Relaxed structures from a DFT study of the etch step (*O)Si(OH)3 + HCOOH(g) → *OH + Si(OCHO)(OH)3(g) (HCOOH breaking the last Si-O back bond; once the site has reacted with 2 H2O) on amorphous SiO2 with 4.1 OH per nm²

They can include metastable forms, forms that only their symmetry keeps from distorting, and reference structures, such as a clean host or a free molecule. Many lattices were held, and may come from another functional. Learned potentials proposed many of the starting structures, and made any amorphous part.

A slab (14 H, 59 O and 28 Si atoms), relaxed in r2SCAN+rVV10 with the first 34 atoms held:
101
Lattice="12.0481 0 0 -0.1842 12.0409 0 0 0 27.5" pbc="T T F"
H 6.495 8.504 6
H 1.397 2.37 6.221
H 5.891 4.253 6.189
H 11.44 11.547 6.235
O 0.269 11.591 6.618
O 0.771 2.226 6.933
O 8.161 3.645 7.092
H 10.633 4.226 7.212
Si 6.606 3.958 7.436
Si 6.571 8.685 7.449
Si 0.771 0.764 7.654
O 7.192 10.182 7.743
H 2.94 4.14 7.884
Si 9.444 3.98 8.027
O 5.941 2.668 8.148
O 7.549 7.546 8.092
O 5.076 8.57 8.086
O 2.237 0.405 8.21
O 6.488 5.182 8.481
O 9.145 0.083 8.704
O 11.695 0.874 8.784
O 9.067 5.368 8.81
O 3.884 10.753 8.875
O 9.703 2.679 8.951
Si 7.654 6.183 8.968
Si 7.948 10.878 9
Si 3.326 0.06 9.347
Si 10.2 1.178 9.301
Si 4.285 9.267 9.312
O 8.806 9.659 9.647
O 2.968 8.441 9.835
O 6.863 11.426 10.101
O 5.329 9.28 10.562
O 2.308 11.819 10.685
Si 2.939 4.271 9.352
O 2.973 5.869 9.498
Si 5.344 2.521 9.649
O 4.485 1.148 9.661
O 4.308 3.702 10.001
O 1.704 3.588 10.19
O 7.346 6.468 10.527
Si 2.87 7.024 10.594
O 6.578 2.683 10.688
O 10.26 1.037 10.904
Si 9.287 9.524 11.192
O 1.455 6.794 11.353
O 10.84 9.888 11.367
O 4.17 7.042 11.578
Si 1.277 3.249 11.733
Si 7.158 11.522 11.709
O 11.718 3.048 11.814
O 9.018 8.042 11.752
O 9.044 3.14 11.915
Si 7.691 7.137 11.949
Si 4.991 8.417 11.922
Si 7.525 2.542 11.995
Si 2.053 0.28 12.149
Si 10.37 2.178 12.055
O 8.403 10.563 12.057
O 7.755 0.96 12.151
O 2.048 1.905 12.242
O 0.362 11.791 12.316
O 6.443 8.029 12.501
O 1.683 4.527 12.676
Si 11.659 10.407 12.658
Si 1.218 6.084 12.793
O 5.976 11.148 12.757
O 4.016 9.248 12.901
O 0.643 9.221 13.037
O 7.998 6.046 13.089
O 6.758 3.069 13.323
O 2.798 11.619 13.276
O 11.74 6.15 13.357
O 10.391 1.449 13.491
O 2.046 7.044 13.835
H 7.21 3.693 13.922
O 10.677 10.808 13.882
Si 3.443 10.306 13.985
Si 1.304 8.435 14.301
H 6.547 1.46 14.373
Si 6.108 11.224 14.401
Si 10.621 0.245 14.55
Si 8.233 6.287 14.683
O 6.738 0.666 14.907
Si 11.289 6.59 14.879
O 9.718 6.897 14.912
O 2.369 9.491 14.913
O 4.641 10.807 14.939
O 7.182 10.161 14.997
O 8.063 4.758 15.237
H 8.055 10.553 15.199
H 8.504 0.566 15.344
O 0.097 7.941 15.273
H 7.171 8.209 15.256
O 11.935 0.683 15.4
O 7.157 7.246 15.39
O 9.315 0.043 15.491
O 11.539 5.403 15.953
H 0.185 0.097 16.1
H 0.383 5.101 16.133
H 8.119 4.6 16.182

A free molecule (1 C, 4 H, 5 O and 1 Si atoms), relaxed in r2SCAN+rVV10:
11
pbc="F F F"
Si -0.394 0.097 -0.635
O -0.966 1.564 -0.989
H -0.772 1.925 -1.856
O -1.439 -0.801 0.196
H -1.187 -0.893 1.131
O 0.083 -0.584 -2.026
H 0.21 -1.534 -2.046
O 0.274 -0.483 2.309
C 1.11 0.041 1.612
O 0.982 0.329 0.32
H 2.1 0.34 1.985

A free molecule (1 C, 4 H, 5 O and 1 Si atoms), relaxed in r2SCAN+rVV10:
11
pbc="F F F"
Si 0.519 0.524 -0.108
O 1.403 0.996 1.159
H 1.55 1.937 1.274
O 1.175 -0.698 -0.925
H 0.731 -1.545 -0.743
O 0.252 1.834 -1.023
H -0.027 1.703 -1.931
O -0.836 -2.222 0.151
C -1.409 -1.246 0.572
O -0.967 0.008 0.509
H -2.39 -1.291 1.066
